Relaxed structures from a DFT study of Si on As's site at the Ga core of the 90° Shockley partial in GaAs (F-43m)

They can include metastable forms and reference structures, such as a clean host or a free molecule. Learned potentials proposed many of the starting structures, and made any amorphous part.

The defect in the dipole's cell (As287Ga288Si, charge -1), relaxed in r2SCAN:
576
Lattice="19.6274 -19.6999 0.0151 21.968 19.6999 -0.0305 0 0 16.0337" pbc="T T T"
As 20.432 -16.829 0.041
Ga 22.712 -15.987 0.038
As 15.673 -13.552 0.033
As 22.61 -13.535 0.024
Ga 17.988 -12.722 0.031
Ga 24.882 -12.667 0.011
As 10.984 -10.27 0.035
As 17.964 -10.26 0.016
As 24.858 -10.233 0.001
Ga 13.317 -9.439 0.012
Ga 20.279 -9.437 0.011
As 20.318 -6.979 0
Ga 29.467 -6.239 -0.001
Ga 8.666 -6.052 0.03
As 36.194 -3.738 0.028
As 8.681 -3.558 0.037
Ga 3.837 -2.87 0.039
As 38.169 -0.434 0.018
As 35.428 2.802 0.028
As 7.582 3.039 0.017
Ga 37.731 3.683 0.021
As 16.66 6.129 -0.013
As 30.6 6.092 0.025
As 23.581 6.165 -0.011
Ga 32.943 6.933 0.02
Ga 18.965 6.965 -0.014
Ga 25.92 6.98 -0.003
As 19.006 9.421 -0.005
As 25.966 9.449 0
Ga 14.429 10.228 0.011
Ga 21.311 10.255 -0.007
Ga 28.298 10.282 0.015
As 14.397 12.661 0.047
As 21.285 12.712 -0.004
As 28.303 12.764 0.006
Ga 16.669 13.52 0.003
Ga 23.591 13.539 -0.002
As 23.498 15.996 -0.001
Ga 18.83 16.812 0.005
Ga 31.749 -2.998 0.104
As 3.488 -0.414 0.12
Ga 35.805 0.326 0.085
Ga 1.132 0.416 0.056
Ga 30.595 3.6 0.062
Ga 7.676 0.638 0.151
As 32.226 -0.684 0.43
Ga 10.905 0.636 1.734
As 12.276 -3.649 1.917
As 28.742 -0.479 1.933
As 14.969 -0.393 1.907
Ga 24.312 0.422 1.919
As 16.977 -16.834 2.044
Ga 19.271 -15.995 2.044
As 19.165 -13.54 2.031
As 26.03 -13.45 2.017
Ga 14.466 -12.768 2.039
Ga 21.463 -12.714 2.028
As 14.467 -10.283 2.025
As 21.432 -10.26 2.014
As 28.304 -10.229 1.986
Ga 30.62 -9.483 1.992
Ga 9.818 -9.405 2.039
Ga 16.797 -9.447 2.023
Ga 23.728 -9.425 2.01
As 30.613 -7.064 1.988
As 16.841 -6.977 2.017
As 23.758 -6.977 1.999
As 9.839 -6.909 2.034
Ga 19.174 -6.157 2.006
Ga 26.062 -6.168 1.99
Ga 12.196 -6.112 1.979
As 5.076 -3.654 2.042
As 19.298 -3.697 2.002
As 26.15 -3.718 1.983
Ga 21.634 -2.86 1.986
Ga 28.457 -2.931 1.979
Ga 14.662 -2.843 1.976
Ga 35.1 -2.836 2.042
As 21.946 -0.411 1.969
Ga 17.331 0.404 1.951
Ga 39.301 0.409 2.01
As 4.23 2.888 2.035
As 17.66 2.851 1.976
As 24.625 2.869 1.972
As 10.866 3.038 1.989
Ga 34.177 3.525 2.046
Ga 19.982 3.692 1.976
Ga 27.011 3.656 1.98
Ga 6.451 3.828 2.04
Ga 13.192 3.76 1.969
As 34.103 6.043 2.018
As 20.106 6.148 1.988
As 27.086 6.131 1.993
As 13.244 6.195 1.985
Ga 29.44 6.929 2.035
Ga 8.693 7.048 1.96
Ga 15.55 6.971 1.991
Ga 22.424 6.984 1.99
As 15.57 9.411 2.007
As 22.473 9.444 1.997
As 29.465 9.423 2.018
Ga 17.861 10.247 1.997
Ga 24.793 10.273 2
As 17.828 12.695 1.999
As 24.781 12.737 2.003
Ga 20.117 13.526 2
Ga 27.104 13.576 2.008
As 20.016 15.974 1.996
Ga 22.296 16.809 1.999
As 21.997 19.267 2.011
Ga 32.89 -6.226 2.08
As 32.86 -3.805 2.128
Ga 7.415 -2.799 2.051
As 34.65 -0.449 2.073
Ga 4.667 0.448 2.107
As 31.721 2.727 2.092
As 7.12 -0.325 2.282
Ga 31.054 0.322 2.266
As 11.673 -0.395 3.801
Ga 11.159 -2.818 3.938
Ga 27.634 0.389 3.897
Ga 35.964 0.374 3.908
As 20.434 -16.829 4.049
As 15.688 -13.548 4.037
As 22.612 -13.538 4.035
Ga 17.999 -12.721 4.034
Ga 24.891 -12.689 4.04
As 10.981 -10.276 4.038
As 17.974 -10.263 4.022
As 24.859 -10.251 4.017
Ga 27.156 -9.453 3.997
Ga 13.309 -9.421 4.026
Ga 20.286 -9.439 4.018
As 20.325 -6.983 4.006
As 27.16 -7.026 3.993
As 13.336 -6.937 4.011
Ga 29.472 -6.31 3.988
Ga 15.682 -6.123 4.016
Ga 22.635 -6.148 4.001
Ga 8.675 -6.029 4.044
As 29.475 -3.902 3.967
As 15.778 -3.652 4.017
As 22.75 -3.696 3.989
As 36.248 -3.744 4.012
Ga 3.814 -2.882 4.037
Ga 18.148 -2.855 3.999
Ga 25.065 -2.873 3.983
As 18.414 -0.404 3.997
As 25.326 -0.423 3.963
Ga 1.15 0.419 4.027
Ga 14.004 0.415 3.989
Ga 20.791 0.421 3.971
As 28.146 2.815 4.005
As 35.458 2.822 4.043
As 14.26 2.873 3.967
As 21.119 2.869 3.976
As 7.543 3.035 4.047
Ga 16.565 3.688 3.986
Ga 23.466 3.698 3.973
Ga 37.756 3.693 4.016
Ga 9.797 3.896 4.027
As 16.667 6.14 3.995
As 23.582 6.16 3.988
As 9.825 6.302 3.975
Ga 32.942 6.925 4.017
Ga 12.137 7.025 3.993
Ga 18.97 6.968 3.993
Ga 25.92 6.979 3.991
As 19.007 9.42 3.996
As 12.135 9.451 3.994
As 25.967 9.451 4.001
Ga 14.44 10.224 4.015
Ga 21.309 10.253 4.001
Ga 28.301 10.288 4.013
As 14.425 12.651 4.038
As 21.281 12.708 4.003
As 28.308 12.775 4.012
Ga 16.695 13.516 4.01
Ga 23.585 13.532 4.005
As 23.482 15.987 4.004
Ga 18.883 16.812 4.013
Ga 22.714 -15.989 4.061
As 8.691 -3.517 4.059
Ga 31.705 -3.031 4.147
As 3.481 -0.422 4.055
As 38.293 -0.434 4.05
Ga 30.589 3.568 4.089
As 30.599 6.07 4.059
Ga 8.072 0.666 4.41
As 31.227 -0.63 4.629
Ga 10.282 0.634 5.486
As 28.904 -0.601 5.729
Ga 28.448 -2.994 5.948
As 34.898 -0.456 5.935
As 10.928 2.962 5.95
As 19.166 -13.543 6.042
Ga 14.509 -12.723 6.038
Ga 21.465 -12.717 6.041
As 14.489 -10.255 6.025
As 21.433 -10.262 6.024
As 28.303 -10.221 6.008
Ga 30.616 -9.464 6.015
Ga 9.817 -9.411 6.04
Ga 16.814 -9.434 6.021
Ga 23.728 -9.424 6.019
As 16.855 -6.973 6.005
As 23.758 -6.978 6.006
As 30.615 -7.037 6.013
As 9.828 -6.916 6.046
Ga 19.183 -6.153 6.005
Ga 26.064 -6.179 5.997
Ga 12.175 -6.078 6.022
As 5.008 -3.707 6.043
As 19.307 -3.696 5.988
As 26.142 -3.736 5.989
As 12.226 -3.587 6.023
Ga 21.637 -2.859 5.988
Ga 35.114 -2.918 6.01
Ga 14.633 -2.794 6.038
As 21.925 -0.409 5.969
Ga 17.287 0.417 6.032
Ga 24.253 0.439 5.963
Ga 39.384 0.422 6.032
As 17.676 2.861 5.992
As 24.601 2.882 5.985
Ga 13.222 3.74 5.985
Ga 19.997 3.69 5.985
Ga 26.973 3.69 5.977
Ga 34.26 3.675 6.039
As 20.111 6.15 5.996
As 34.154 6.142 6.026
As 13.253 6.181 5.986
As 27.07 6.154 6.002
Ga 15.554 6.977 6.003
Ga 22.428 6.975 5.994
Ga 29.423 6.952 6.033
Ga 8.688 7.051 5.997
As 15.575 9.416 6.016
As 22.467 9.433 6.004
As 29.456 9.435 6.023
Ga 17.872 10.238 6.004
Ga 24.785 10.251 6.007
As 17.846 12.681 6.003
As 24.757 12.711 6.011
Ga 20.132 13.526 6.015
Ga 27.072 13.537 6.012
As 20.038 15.977 6.017
Ga 22.32 16.818 6.022
As 22.088 19.282 6.047
As 16.979 -16.834 6.058
Ga 19.275 -15.999 6.06
As 26.032 -13.48 6.052
Ga 32.914 -6.261 6.059
As 32.889 -3.833 6.107
Ga 7.309 -2.823 6.05
As 14.888 -0.337 6.14
Ga 4.471 0.419 6.11
As 31.927 2.8 6.113
As 4.217 2.881 6.055
Ga 6.466 3.781 6.076
As 6.744 -0.41 6.158
Ga 32.633 0.413 6.338
As 10.172 -0.402 7.724
Ga 27.864 0.409 7.83
Ga 10.823 -2.796 7.936
As 25.46 -0.41 7.902
Ga 35.951 0.369 7.939
As 15.682 -13.55 8.047
As 22.62 -13.532 8.047
Ga 17.997 -12.722 8.044
Ga 24.894 -12.661 8.043
As 17.971 -10.261 8.028
As 24.875 -10.219 8.024
Ga 13.313 -9.434 8.026
Ga 20.285 -9.435 8.025
Ga 27.175 -9.403 8.009
As 13.357 -6.958 8.001
As 20.325 -6.976 8.011
As 27.202 -6.964 8.005
Ga 15.702 -6.151 8.009
Ga 29.515 -6.185 8.011
Ga 22.637 -6.14 8.007
As 36.243 -3.784 8.009
As 15.828 -3.693 7.989
As 22.759 -3.683 7.992
As 29.572 -3.733 7.994
Ga 18.183 -2.87 7.995
Ga 25.078 -2.852 7.98
As 18.512 -0.424 7.973
As 38.268 -0.437 8.024
Ga 20.832 0.426 7.971
As 35.452 2.813 8.042
As 7.624 2.884 8.034
As 21.126 2.875 7.994
As 28.177 2.85 7.957
As 14.354 3.004 8.002
Ga 23.463 3.707 7.991
Ga 37.761 3.691 8.036
Ga 9.858 3.8 7.968
Ga 16.635 3.759 7.999
As 30.599 6.092 8.032
As 9.832 6.229 7.977
As 16.706 6.193 8.007
As 23.575 6.162 8.004
Ga 32.938 6.944 8.024
Ga 12.134 6.998 7.989
Ga 19.001 7.001 8.005
Ga 25.911 6.969 8.011
As 12.135 9.425 7.992
As 19.023 9.446 8.014
As 25.947 9.432 8.017
Ga 14.435 10.22 8.023
Ga 21.324 10.264 8.013
Ga 28.275 10.25 8.029
As 21.291 12.715 8.021
As 28.251 12.717 8.024
Ga 16.699 13.479 8.006
Ga 23.594 13.536 8.023
As 23.494 15.99 8.03
Ga 18.87 16.799 8.02
As 20.436 -16.829 8.071
Ga 22.714 -15.989 8.07
As 10.979 -10.263 8.051
Ga 8.599 -6.127 8.052
As 8.511 -3.667 8.063
Ga 3.827 -2.872 8.069
Ga 1.17 0.418 8.118
Ga 7.891 0.398 8.148
Ga 30.597 3.599 8.059
As 14.413 12.653 8.055
Ga 31.893 -3.011 8.17
As 3.5 -0.418 8.17
Ga 13.859 0.623 8.242
As 32.454 -0.623 8.645
Ga 11.642 0.623 9.345
As 34.704 -0.609 9.803
As 12.252 -3.578 9.88
As 28.749 -0.464 9.9
Ga 24.314 0.429 9.925
As 10.966 2.946 9.937
As 26.042 -13.499 10.025
Ga 14.467 -12.769 10.047
Ga 21.464 -12.711 10.045
As 14.469 -10.287 10.031
As 21.434 -10.256 10.029
As 28.3 -10.234 10.003
Ga 16.8 -9.453 10.031
Ga 30.614 -9.492 10.005
Ga 23.73 -9.414 10.023
As 30.607 -7.072 10.004
As 16.848 -6.986 10.018
As 23.763 -6.965 10.012
As 9.835 -6.904 10.048
Ga 19.178 -6.159 10.014
Ga 26.069 -6.153 10.004
Ga 12.185 -6.065 9.97
As 19.309 -3.699 10.003
As 26.159 -3.701 9.989
Ga 35.113 -3.024 10.027
Ga 21.64 -2.854 9.993
Ga 28.47 -2.921 9.99
Ga 14.69 -2.821 9.973
As 15.21 -0.408 10
As 21.958 -0.406 9.969
Ga 17.494 0.414 10.006
As 17.707 2.872 10.002
As 24.624 2.875 9.987
Ga 34.15 3.552 10.033
Ga 20.011 3.705 10.005
Ga 27.008 3.658 9.995
Ga 6.488 3.757 10.009
Ga 13.21 3.83 9.983
As 27.084 6.132 10.008
As 34.096 6.059 10.024
As 13.27 6.246 10.008
As 20.122 6.16 10.01
Ga 29.436 6.936 10.044
Ga 8.69 7.041 9.969
Ga 15.575 6.996 10.013
Ga 22.435 6.988 10.013
As 15.584 9.428 10.025
As 22.474 9.445 10.02
As 29.463 9.426 10.032
Ga 17.874 10.255 10.021
Ga 24.792 10.267 10.023
As 17.835 12.7 10.029
As 24.772 12.728 10.03
Ga 20.124 13.527 10.026
Ga 27.091 13.562 10.037
As 20.018 15.978 10.032
Ga 22.301 16.813 10.033
As 16.984 -16.829 10.068
Ga 19.28 -15.992 10.069
As 19.165 -13.539 10.05
Ga 9.819 -9.4 10.058
Ga 32.899 -6.3 10.102
As 5.048 -3.674 10.075
Ga 7.364 -2.794 10.119
Ga 39.29 0.417 10.054
As 31.697 2.76 10.115
As 4.241 2.872 10.054
As 21.992 19.271 10.062
As 32.862 -3.879 10.197
Ga 4.689 0.43 10.153
As 7.07 -0.337 10.312
Ga 31.022 0.368 10.341
As 11.758 -0.345 11.655
Ga 11.225 -2.747 11.945
Ga 27.65 0.383 11.904
Ga 9.841 3.841 11.945
As 22.611 -13.541 12.049
Ga 17.987 -12.729 12.049
Ga 24.892 -12.697 12.027
As 17.966 -10.269 12.037
As 24.855 -10.256 12.023
Ga 27.152 -9.458 12.011
Ga 13.31 -9.421 12.024
Ga 20.28 -9.442 12.031
As 20.32 -6.984 12.019
As 27.151 -7.03 12.008
As 13.343 -6.939 11.989
Ga 29.464 -6.324 12.007
Ga 15.694 -6.143 12.017
Ga 22.63 -6.146 12.013
As 29.452 -3.914 11.981
As 15.809 -3.681 11.999
As 22.746 -3.691 11.999
Ga 18.176 -2.865 12.005
Ga 25.061 -2.866 11.99
As 18.534 -0.42 12.036
As 25.331 -0.416 11.968
As 38.08 -0.436 11.988
Ga 14.068 0.382 11.983
Ga 20.872 0.422 12.007
Ga 35.679 0.39 11.999
As 28.141 2.817 12.021
As 35.407 2.842 12.033
As 14.274 2.865 11.965
As 21.138 2.874 12.007
As 7.583 2.989 12.034
Ga 16.566 3.688 11.998
Ga 23.478 3.702 12
Ga 37.743 3.68 12.027
As 16.676 6.143 12.015
As 23.591 6.164 12.011
As 9.838 6.262 11.959
Ga 32.937 6.93 12.036
Ga 12.134 7.033 12.005
Ga 18.976 6.973 12.014
Ga 25.928 6.981 12.013
As 19.009 9.426 12.024
As 12.129 9.453 12.012
As 25.974 9.453 12.022
Ga 14.442 10.203 12.038
Ga 21.312 10.257 12.024
Ga 28.308 10.294 12.032
As 21.281 12.712 12.032
As 28.322 12.782 12.031
Ga 16.684 13.504 12.04
Ga 23.585 13.534 12.032
As 23.483 15.99 12.039
Ga 18.844 16.814 12.027
As 20.439 -16.83 12.072
Ga 22.721 -15.992 12.064
As 15.669 -13.559 12.052
As 10.982 -10.273 12.054
Ga 8.69 -6.009 12.062
As 36.218 -3.749 12.073
As 8.733 -3.496 12.072
Ga 3.817 -2.879 12.073
As 3.488 -0.42 12.105
Ga 1.146 0.416 12.081
Ga 30.566 3.608 12.114
As 30.589 6.095 12.074
As 14.422 12.625 12.073
Ga 31.675 -3.045 12.186
Ga 8.184 0.622 12.379
As 31.139 -0.642 12.604
Ga 10.419 0.595 13.473
As 28.864 -0.635 13.756
As 10.917 2.976 13.923
As 26.031 -13.465 14.046
As 14.483 -10.254 14.034
As 21.421 -10.267 14.039
As 28.301 -10.243 14.015
Ga 30.608 -9.475 14.032
Ga 16.81 -9.437 14.039
Ga 23.718 -9.434 14.026
As 30.596 -7.055 14.035
As 16.852 -6.977 14.023
As 23.743 -6.987 14.019
Ga 19.182 -6.157 14.023
Ga 26.048 -6.193 14.013
Ga 12.205 -6.105 14.009
As 19.31 -3.701 14.011
As 26.107 -3.75 14
As 12.288 -3.64 13.994
Ga 28.411 -3.033 13.97
Ga 14.674 -2.857 14.016
Ga 21.644 -2.862 14.01
As 34.717 -0.451 14.042
As 21.959 -0.414 14.018
Ga 17.371 0.409 14.031
Ga 24.287 0.433 14
Ga 39.222 0.404 14.025
As 17.668 2.857 14.01
As 24.61 2.879 14.011
Ga 13.203 3.743 13.961
Ga 19.992 3.691 14.01
Ga 26.978 3.686 14.006
Ga 6.467 3.809 14.012
As 20.112 6.148 14.017
As 34.148 6.136 14.041
As 13.252 6.182 13.994
As 27.077 6.153 14.024
Ga 8.699 7.029 13.978
Ga 15.551 6.971 14.019
Ga 22.431 6.978 14.016
As 15.574 9.409 14.043
As 22.473 9.436 14.024
As 29.462 9.445 14.043
Ga 17.864 10.245 14.028
Ga 24.794 10.26 14.027
As 17.83 12.693 14.041
As 24.775 12.722 14.03
Ga 20.114 13.537 14.032
Ga 27.095 13.554 14.033
As 20.009 15.992 14.036
Ga 22.293 16.824 14.036
As 21.975 19.281 14.037
As 16.953 -16.835 14.07
Ga 19.26 -16.006 14.069
As 19.152 -13.549 14.058
Ga 14.501 -12.723 14.057
Ga 21.453 -12.722 14.051
Ga 9.823 -9.406 14.062
As 9.85 -6.909 14.057
Ga 32.893 -6.278 14.08
As 32.838 -3.862 14.136
As 5.056 -3.685 14.065
Ga 35.041 -2.902 14.063
Ga 7.385 -2.831 14.089
As 15.014 -0.41 14.064
Ga 4.527 0.431 14.135
As 31.883 2.834 14.117
As 4.231 2.885 14.061
Ga 34.224 3.666 14.074
Ga 29.425 6.962 14.062
As 6.856 -0.395 14.181
Ga 32.385 0.424 14.369
Si 11.233 -0.325 15.634
As 25.482 -0.421 15.941
Ga 27.89 0.396 15.883
Ga 9.875 3.823 15.948
Ga 27.159 -9.44 16.018
As 13.36 -6.968 16.018
As 27.166 -7.008 16.02
Ga 15.704 -6.156 16.033
Ga 22.633 -6.148 16.028
As 29.484 -3.816 16.008
As 15.826 -3.699 16.02
As 22.754 -3.69 16.018
Ga 18.18 -2.88 16.019
Ga 25.076 -2.861 16.01
Ga 11.09 -2.708 15.968
As 18.496 -0.431 16.018
Ga 13.676 0.438 15.958
Ga 20.826 0.42 16.009
As 28.182 2.842 15.983
As 14.219 2.867 15.99
As 21.123 2.869 16.013
Ga 16.539 3.673 16.011
Ga 23.465 3.707 16.014
As 9.828 6.245 15.988
Ga 12.137 6.996 16
As 12.133 9.422 16.011
